Relaxed crystal structures

Fe5AsN4 (P-3m1), relaxed in r2SCAN+rVV10:
{"group": "P-3m1", "cell": {"a": 3.1, "c": 14.222}, "sites": [["Fe", "1a", 0, 0, 0], ["Fe", "2d", "1/3", "2/3", 0.1714], ["Fe", "2d", "1/3", "2/3", 0.6448], ["As", "1b", 0, 0, 0.5], ["N", "2c", 0, 0, 0.1298], ["N", "2d", "1/3", "2/3", 0.3048]]}

Fe5AsN4 (I-4m2), relaxed in r2SCAN+rVV10:
{"group": "I-4m2", "cell": {"a": 3.168, "c": 24.238}, "sites": [["Fe", "2a", 0, 0, 0], ["Fe", "4e", 0, 0, 0.5899], ["Fe", "4e", 0, 0, 0.1754], ["As", "2c", 0, 0.5, 0.25], ["N", "4f", 0, 0.5, 0.0448], ["N", "4f", 0, 0.5, 0.6347]]}

Fe5AsN4 (I-4), relaxed in r2SCAN+rVV10:
{"group": "I-4", "cell": {"a": 7.062, "c": 4.773}, "sites": [["As", "2a", 0, 0, 0], ["Fe", "2d", 0, 0.5, 0.75], ["Fe", "8g", 0.1342, 0.2421, 0.2962], ["N", "8g", 0.1943, 0.412, 0.9995]]}

Fe5AsN4 (P1), relaxed in r2SCAN+rVV10:
{"group": "P1", "cell": {"a": 6.256, "b": 3.154, "c": 47.547, "alpha": 89.95, "beta": 89.07, "gamma": 89.85}, "sites": [["Fe", "1a", 0, 0, 0], ["Fe", "1a", 0.499, -0.0326, -0.0015], ["N", "1a", 0.2496, 0.9708, 0.0203], ["N", "1a", 0.7437, 0.9738, 0.0199], ["Fe", "1a", 0.2426, 0.4705, 0.0432], ["Fe", "1a", 0.7439, 0.4746, 0.0431], ["N", "1a", 0.4905, 0.4718, 0.0664], ["N", "1a", 0.9899, 0.4738, 0.0666], ["Fe", "1a", 0.4875, 0.9719, 0.0895], ["Fe", "1a", 0.9873, 0.9729, 0.0897], ["N", "1a", 0.2348, 0.9722, 0.1128], ["N", "1a", 0.7343, 0.9721, 0.1128], ["Fe", "1a", 0.2318, 0.4718, 0.1359], ["Fe", "1a", 0.7316, 0.4718, 0.1359], ["N", "1a", 0.4788, 0.4715, 0.1591], ["N", "1a", 0.9789, 0.4715, 0.1591], ["Fe", "1a", 0.476, 0.9713, 0.1822], ["Fe", "1a", 0.976, 0.9712, 0.1822], ["N", "1a", 0.2231, 0.9709, 0.2054], ["N", "1a", 0.7231, 0.971, 0.2054], ["Fe", "1a", 0.2203, 0.4707, 0.2285], ["Fe", "1a", 0.7203, 0.4707, 0.2285], ["N", "1a", 0.4674, 0.4704, 0.2518], ["N", "1a", 0.9674, 0.4704, 0.2518], ["Fe", "1a", 0.4646, 0.9701, 0.2748], ["Fe", "1a", 0.9646, 0.9701, 0.2748], ["N", "1a", 0.2117, 0.9698, 0.2981], ["N", "1a", 0.7117, 0.9698, 0.2981], ["Fe", "1a", 0.2088, 0.4695, 0.3211], ["Fe", "1a", 0.7088, 0.4695, 0.3211], ["N", "1a", 0.456, 0.4692, 0.3444], ["N", "1a", 0.956, 0.4692, 0.3444], ["Fe", "1a", 0.4531, 0.9689, 0.3674], ["Fe", "1a", 0.9531, 0.9689, 0.3674], ["N", "1a", 0.2002, 0.9686, 0.3907], ["N", "1a", 0.7002, 0.9686, 0.3907], ["Fe", "1a", 0.1974, 0.4683, 0.4137], ["Fe", "1a", 0.6974, 0.4683, 0.4137], ["N", "1a", 0.4445, 0.4681, 0.437], ["N", "1a", 0.9445, 0.4681, 0.437], ["Fe", "1a", 0.4417, 0.9678, 0.4601], ["Fe", "1a", 0.9417, 0.9678, 0.4601], ["N", "1a", 0.1888, 0.9675, 0.4833], ["N", "1a", 0.6888, 0.9675, 0.4834], ["Fe", "1a", 0.186, 0.4672, 0.5064], ["Fe", "1a", 0.686, 0.4672, 0.5064], ["N", "1a", 0.4331, 0.4669, 0.5297], ["N", "1a", 0.9331, 0.4669, 0.5297], ["Fe", "1a", 0.4302, 0.9666, 0.5527], ["Fe", "1a", 0.9303, 0.9667, 0.5527], ["N", "1a", 0.1773, 0.9663, 0.576], ["N", "1a", 0.6773, 0.9663, 0.576], ["Fe", "1a", 0.1743, 0.4661, 0.599], ["Fe", "1a", 0.6747, 0.466, 0.5989], ["N", "1a", 0.4218, 0.4658, 0.6223], ["N", "1a", 0.9215, 0.4656, 0.6223], ["Fe", "1a", 0.42, 0.9656, 0.6452], ["Fe", "1a", 0.9178, 0.9651, 0.6453], ["N", "1a", 0.1668, 0.9642, 0.6683], ["N", "1a", 0.6657, 0.9641, 0.6688], ["Fe", "1a", 0.1678, 0.4624, 0.6913], ["Fe", "1a", 0.6599, 0.463, 0.6918], ["N", "1a", 0.4098, 0.4526, 0.7155], ["N", "1a", 0.9117, 0.472, 0.7141], ["Fe", "1a", 0.3718, 0.9491, 0.7372], ["Fe", "1a", 0.951, 0.9735, 0.7347], ["As", "1a", 0.6685, -0.0345, 0.7697], ["As", "1a", 0.1628, 0.4703, 0.7753], ["Fe", "1a", 0.7853, 0.4649, 0.8035], ["Fe", "1a", 0.3871, -0.032, 0.8039], ["As", "1a", 0.0224, -0.0384, 0.8274], ["As", "1a", 0.5149, 0.4713, 0.8394], ["Fe", "1a", 0.2827, -0.0265, 0.8639], ["Fe", "1a", 0.8914, 0.4614, 0.8631], ["As", "1a", 0.6577, -0.0359, 0.888], ["As", "1a", 0.1528, 0.4709, 0.8995], ["Fe", "1a", 0.7926, 0.4692, 0.9227], ["Fe", "1a", 0.3826, -0.0359, 0.9246], ["As", "1a", 0.0091, -0.0364, 0.9485], ["As", "1a", 0.5267, 0.4693, 0.9578]]}

Fe5AsN4 (Pmm2), relaxed in r2SCAN+rVV10:
{"group": "Pmm2", "cell": {"a": 3.13, "b": 32.714, "c": 4.524}, "sites": [["Fe", "1a", 0, 0, 0], ["Fe", "1d", 0.5, 0.5, 0.0462], ["Fe", "2g", 0, 0.0946, -0.0001], ["Fe", "2g", 0, 0.1891, 0.0001], ["Fe", "2g", 0, 0.284, 0.9971], ["Fe", "2g", 0, 0.3883, 0.7956], ["Fe", "2g", 0, 0.4436, 0.2994], ["Fe", "2h", 0.5, 0.0473, 0.4999], ["Fe", "2h", 0.5, 0.1419, 0.4998], ["Fe", "2h", 0.5, 0.2366, 0.4997], ["Fe", "2h", 0.5, 0.3267, 0.5198], ["As", "2h", 0.5, 0.3877, 0.2062], ["As", "2h", 0.5, 0.4457, 0.7052], ["N", "1b", 0, 0.5, 0.2438], ["N", "1c", 0.5, 0, 0.2485], ["N", "2g", 0, 0.0473, 0.7484], ["N", "2g", 0, 0.1419, 0.7482], ["N", "2g", 0, 0.2363, 0.7475], ["N", "2g", 0, 0.3312, 0.7415], ["N", "2h", 0.5, 0.0946, 0.2483], ["N", "2h", 0.5, 0.1893, 0.2487], ["N", "2h", 0.5, 0.2837, 0.2428]]}
